Relaxed point defects in Cd2ZnS3 (Imm2)

Each is one defect in a periodic cell, named by the atoms that it adds and removes. Nearby atoms may have rearranged, and its site needn't be the most stable one. Unless it was free, the lattice is the bulk crystal's, which may come from another functional.

N in place of one S atom (Cd16NS23Zn8, charge +1), relaxed in r2SCAN:
48
Lattice="8.0262 0 -5.7425 -8.0262 0 -5.7425 0 12.1181 0" pbc="T T T"
Zn -0.045 0.001 -11.426
S -2.032 4.127 -9.967
S 1.965 4.118 -10.004
S -2.032 7.991 -9.968
S 1.963 8.001 -10.005
Zn -2.592 6.059 -8.971
Zn 1.666 6.06 -8.87
Cd -2.001 1.964 -8.566
Cd 2.004 1.955 -8.634
Cd -2.002 10.155 -8.567
Cd 2.003 10.164 -8.635
S -4.073 6.06 -7.274
S 4.05 1.929 -7.131
S 0.03 1.961 -7.066
S 0.029 10.157 -7.066
S 4.049 10.191 -7.131
S -4.008 1.89 -7.045
S -4.008 10.229 -7.044
N 1.204 6.06 -6.949
S 3.011 6.06 -6.87
Cd 0.308 4.247 -5.948
Cd 0.307 7.872 -5.947
Zn 0.021 0 -5.762
Zn 4.056 0 -5.801
Zn -3.992 0.001 -5.706
Cd -4.007 4.041 -5.744
Cd -4.008 8.078 -5.744
Cd 3.866 3.949 -5.648
Cd 3.865 8.17 -5.648
S -6.024 0 -4.488
S -1.977 0 -4.489
S 2.043 0.001 -4.528
S 5.994 0.001 -4.435
S -1.855 4.137 -4.41
S -1.856 7.981 -4.409
S 1.957 4.08 -3.996
S 1.956 8.039 -3.995
Zn -1.457 6.059 -3.327
Cd -1.965 2.021 -2.958
Cd -1.966 10.099 -2.958
Cd 1.993 1.862 -2.813
Zn 1.977 6.059 -2.804
Cd 1.993 10.258 -2.813
S -0.043 6.059 -1.557
S -0.047 1.858 -1.327
S -0.047 10.262 -1.327
Cd -0.031 4.009 -0.07
Cd -0.032 8.11 -0.072

N in place of one S atom (Cd16NS23Zn8, charge +3, atomic moments summing to 1.3 μB), loosely relaxed in r2SCAN:
48
Lattice="8.0262 0 -5.7425 -8.0262 0 -5.7425 0 12.1181 0" pbc="T T T"
S 2.023 4.192 -9.987
S -1.952 4.187 -9.943
S -1.997 7.883 -9.938
S 1.959 7.977 -9.93
Cd -2.409 2.012 -8.952
Cd 2.342 2.024 -8.887
Cd -2.086 10.012 -8.663
Zn 2.012 6.078 -8.602
Cd 1.949 10.11 -8.61
Zn -2.001 6.04 -8.529
S -4.031 6.117 -7.361
S 4.053 6.092 -7.418
S 0.031 5.889 -7.332
S 4.05 2 -7.097
S -4.069 10.201 -7.109
S -0.089 10.179 -7.093
S -3.914 1.894 -6.993
S 3.927 10.177 -7.048
Zn 4.411 0.009 -6.088
Cd -3.973 4.184 -5.78
Cd 4.109 4.212 -5.796
Cd -0.055 7.934 -5.829
Cd 4.064 7.988 -5.75
Zn -0.589 11.897 -5.793
Zn -4.187 12.038 -5.75
N 0.655 1.375 -5.694
Cd -4.052 8.036 -5.703
Cd 7.999 8.004 -5.75
Cd 0.135 4.008 -5.634
S 1.792 0.712 -4.834
S 6.025 12.049 -4.46
S -6.124 12.091 -4.441
S -2.282 12.065 -4.359
S -1.954 4.13 -4.274
S -2.007 7.921 -4.255
S 1.979 7.97 -4.324
S 2.152 4.191 -4.189
Cd -1.956 2.032 -2.941
Zn -1.953 6.037 -2.904
Zn 2.016 6.122 -2.901
Cd -2.108 9.988 -2.879
Cd 2.025 2.317 -2.554
Cd 1.898 9.75 -2.647
S 0.027 6.071 -1.642
S -0.052 1.913 -1.3
S -0.121 10.217 -1.327
Zn -0.011 -0.001 -0.015
Cd 0.015 4.132 -0.034

N in place of one S atom (Cd16NS23Zn8, atomic moments summing to 0.7 μB), relaxed in r2SCAN:
48
Lattice="8.0262 0 -5.7425 -8.0262 0 -5.7425 0 12.1181 0" pbc="T T T"
Cd -0.002 8.038 -11.482
S -1.979 4.101 -9.915
S 1.967 4.083 -9.904
S -2.008 7.944 -9.92
S 2.008 7.937 -9.922
Zn -1.996 6.026 -8.583
Zn 1.996 6.019 -8.585
Cd -2.007 10.131 -8.609
Cd 2.018 10.123 -8.611
Cd 1.73 1.93 -8.52
Cd -1.729 1.961 -8.523
S -4.041 6.024 -7.343
S 0 5.972 -7.29
S 4.034 6.029 -7.339
S -3.878 1.911 -7.092
S 3.882 1.908 -7.098
S -4.039 10.229 -7.077
S 4.051 10.231 -7.078
S 0.007 10.273 -7.062
N 0.002 1.868 -6.971
Zn 0.024 0.229 -5.873
Cd -0.017 3.802 -5.844
Cd -4.038 8.034 -5.779
Cd 0 8.034 -5.788
Cd 4.038 8.038 -5.776
Zn -4.002 0.023 -5.715
Zn 4.01 0.025 -5.716
Cd -4.042 4.06 -5.708
Cd 4.024 4.057 -5.715
S -6.037 0.02 -4.452
S -1.967 0.05 -4.502
S 1.986 0.04 -4.49
S 6.046 0.03 -4.45
S -1.983 4.142 -4.234
S 1.964 4.138 -4.243
S -2.014 7.97 -4.233
S 2.013 7.968 -4.234
Cd -2.072 1.998 -2.87
Cd 2.076 2 -2.869
Zn -1.998 6.059 -2.896
Zn 1.989 6.055 -2.901
Cd 1.99 10.149 -2.923
Cd -1.984 10.158 -2.932
S -0.003 6.064 -1.606
S 0.003 1.905 -1.363
S 0 10.2 -1.343
Cd -0.001 4.079 -0.031
Zn 0.003 12.112 -0.018

N in place of one S atom (Cd16NS23Zn8, charge +2, atomic moments summing to 0.7 μB), loosely relaxed in r2SCAN:
48
Lattice="8.0262 0 -5.7425 -8.0262 0 -5.7425 0 12.1181 0" pbc="T T T"
Zn -0.051 0.001 -11.445
S -2.025 4.134 -9.974
S 1.962 4.12 -9.959
S -2.025 7.984 -9.974
S 1.962 8 -9.959
Zn -2.617 6.059 -8.982
Zn 1.72 6.061 -8.869
Cd 2 1.915 -8.652
Cd 1.999 10.204 -8.652
Cd -2.025 1.955 -8.585
Cd -2.026 10.163 -8.586
S -4.086 6.06 -7.275
S 4.058 1.89 -7.179
S 4.057 10.229 -7.179
S -4.018 1.897 -7.053
S 0.02 1.933 -7.102
S -4.018 10.222 -7.053
S 0.019 10.186 -7.102
N 1.253 6.059 -6.848
S 2.928 6.06 -6.713
Cd 0.264 4.138 -5.916
Cd 0.264 7.981 -5.916
Zn 0.023 0.001 -5.755
Zn 4.055 0.001 -5.798
Cd -4.017 4.039 -5.75
Cd -4.017 8.08 -5.751
Zn -3.985 0 -5.725
Cd 3.896 3.803 -5.623
Cd 3.896 8.316 -5.623
S -6.025 0.001 -4.525
S -1.973 0.001 -4.505
S 2.044 0 -4.532
S 5.991 0 -4.451
S -1.872 4.152 -4.399
S -1.872 7.967 -4.398
S 1.965 4.088 -4.027
S 1.965 8.03 -4.027
Zn -1.436 6.059 -3.305
Cd -1.936 2.008 -2.976
Cd -1.937 10.112 -2.976
Cd 1.99 1.86 -2.819
Zn 1.98 6.059 -2.802
Cd 1.99 10.259 -2.82
S -0.013 6.059 -1.55
S -0.038 1.867 -1.331
S -0.038 10.252 -1.331
Cd -0.021 4.009 -0.07
Cd -0.021 8.11 -0.071

N in place of one S atom (Cd32NS47Zn16, charge -1), relaxed in r2SCAN:
96
Lattice="8.0262 0 -11.4851 8.0262 0 11.4851 8.0262 -12.1181 0" pbc="T T T"
Zn 16.054 -12.113 -11.45
S 14.058 -8.035 -9.882
S 10.037 -4.139 -9.942
Zn 14.073 -6.098 -8.597
Zn 10.038 -6.049 -8.6
Cd 10.01 -1.954 -8.618
Cd 14.333 -10.177 -8.385
S 12.043 -6.061 -7.34
S 12.089 -10.21 -7.092
N 16.052 -10.24 -7.063
S 12.035 -1.909 -7.071
S 8.024 -1.833 -7.062
Zn 16.049 -11.818 -5.955
Cd 16.053 -8.387 -5.933
Cd 8.025 -4.01 -5.752
Zn 12.052 -12.097 -5.736
Cd 12.068 -8.059 -5.741
Cd 12.034 -4.08 -5.745
S 14.073 -12.078 -4.518
S 18.033 -12.078 -4.521
S 10.038 -7.965 -4.209
S 14.106 -7.976 -4.248
S 17.998 -7.975 -4.248
S 6.022 -4.138 -4.19
S 10.028 -4.136 -4.189
S 14.043 -4.149 -4.194
Cd 10.032 -10.134 -2.868
Cd 14.037 -10.125 -2.896
Cd 18.068 -10.125 -2.899
Zn 6.018 -6.06 -2.861
Zn 10.034 -6.058 -2.859
Zn 14.054 -6.089 -2.894
Zn 18.048 -6.091 -2.889
Cd 14.044 -1.975 -2.866
Cd 6.028 -1.921 -2.912
Cd 10.024 -1.919 -2.912
S 8.025 -6.078 -1.59
S 12.046 -6.082 -1.599
S 16.052 -6.06 -1.603
S 8.026 -10.205 -1.326
S 12.042 -10.21 -1.324
S 16.053 -10.211 -1.337
S 20.062 -10.205 -1.328
S 4.023 -1.897 -1.329
S 8.026 -1.908 -1.337
S 12.028 -1.896 -1.328
S 16.055 -1.904 -1.322
Zn 12.009 -12.11 0.038
Zn 16.054 -12.115 0.004
Zn 20.094 -12.103 0.03
Cd 11.998 -8.055 0.04
Cd 20.104 -8.053 0.04
Cd 8.026 -8.045 0.048
Cd 16.053 -8.044 -0.007
Cd 4.015 -4.082 -0.014
Cd 8.023 -4.082 -0.007
Cd 12.038 -4.081 -0.013
Cd 16.051 -4.082 -0.001
S 10.018 -12.068 1.31
S 22.085 -12.066 1.306
S 6.019 -0.003 1.275
S 10.035 -0.002 1.275
S 14.048 -7.964 1.545
S 18.056 -7.96 1.546
S 6.019 -4.172 1.547
S 10.03 -4.167 1.544
S 14.041 -4.141 1.545
S 10.019 -8.034 1.606
Cd 14.005 -10.138 2.88
Cd 18.1 -10.136 2.878
Zn 10.009 -6.092 2.883
Zn 14.046 -6.054 2.885
Cd 6.016 -1.991 2.87
Cd 10.037 -1.989 2.873
Cd 14.066 -1.952 2.864
Cd 9.747 -10.177 3.104
S 12.038 -6.06 4.146
S 8.029 -6.144 4.174
S 16.053 -6.028 4.156
S 11.991 -10.208 4.395
S 16.053 -10.209 4.398
S 8.026 -1.944 4.423
S 12.044 -1.909 4.416
Zn 12.031 -12.099 5.748
Cd 12.009 -8.056 5.745
Cd 16.052 -8.034 5.733
Cd 8.027 -4.152 5.733
Cd 12.042 -4.082 5.74
Zn 8.025 -0.007 5.737
S 14.049 -12.114 7.01
S 18.056 -12.112 7.009
S 14.04 -7.966 7.274
S 10.034 -4.152 7.291
Cd 14.047 -10.135 8.615
Cd 10.036 -1.974 8.614
S 12.033 -6.081 9.889
